Relaxed surfaces of BaAgInSn2 (I-4m2)

Miller indices refer to the conventional cell with roughly a = 4.9 Å, c = 12.2 Å. A slab's termination, or an adsorbate's site, needn't be the most stable one. Unless it was free, the lattice is the bulk crystal's, which may come from another functional.

A (103) slab (5 Ag, 5 Ba, 5 In and 10 Sn atoms), relaxed in r2SCAN+rVV10 with the first 9 atoms held:
25
Lattice="4.938 0 0 -2.469 9.4356 0 0 0 29.5657" pbc="T T F"
Sn 2.469 8.304 12.143
In 2.469 5.432 12.489
Ag 0 3.493 14.018
Sn 0 0.621 14.364
Ba 0 7.242 14.783
Sn 2.469 4.427 15.202
In 2.469 1.555 15.548
Ag 2.469 9.053 17.077
Sn 2.469 6.18 17.423
Sn -0.006 8.002 8.298
Ag 2.464 1.452 8.546
Sn -0.005 2.833 8.804
Ba 2.465 5.484 8.759
In 2.463 9.309 9.27
Ag -0.002 7.246 11.075
Sn -0.001 4.331 11.294
Ba 2.466 1.58 11.788
Ba 0 3.339 17.707
Sn 2.47 0.563 18.308
In 0.001 7.008 18.776
Ag 2.474 5.294 20.171
Sn 2.474 2.296 20.694
Ba 2.473 9.071 20.852
In 0.005 3.753 21.25
Sn 0.007 6.526 21.644

A (102) slab (6 Ag, 6 Ba, 6 In and 12 Sn atoms), relaxed in r2SCAN+rVV10 with the first 13 atoms held:
30
Lattice="4.938 0 0 0 15.3037 0 0 0 27.1165" pbc="T T F"
Ba 2.469 2.872 11.672
In 2.469 6.698 11.672
Ag 2.469 14.35 11.672
Sn 0 0.198 12.645
Sn 2.469 11.604 12.585
Ag 0 5.104 13.558
Ba 0 8.93 13.558
In 0 12.756 13.558
Sn 0 2.359 14.471
Sn 2.469 6.256 14.531
In 2.469 3.511 15.444
Ag 2.469 11.163 15.444
Ba 2.469 14.989 15.444
Ag 2.469 2.013 8.515
Sn 0 3.447 8.587
Sn 2.469 14.457 8.838
In 0 0.637 9.63
Ba 0 12.092 9.839
Ag 0 8.207 10.344
Sn 2.469 9.494 10.539
Sn 0 5.378 10.707
Sn 2.469 8.505 16.413
Sn 0 12.352 16.429
Ba 0 5.821 17.215
Ag 0 2.067 17.397
In 0 9.566 17.69
Sn 2.469 3.523 18.399
Sn 0 14.486 18.474
In 2.469 0.743 18.795
Ba 2.469 11.902 18.911
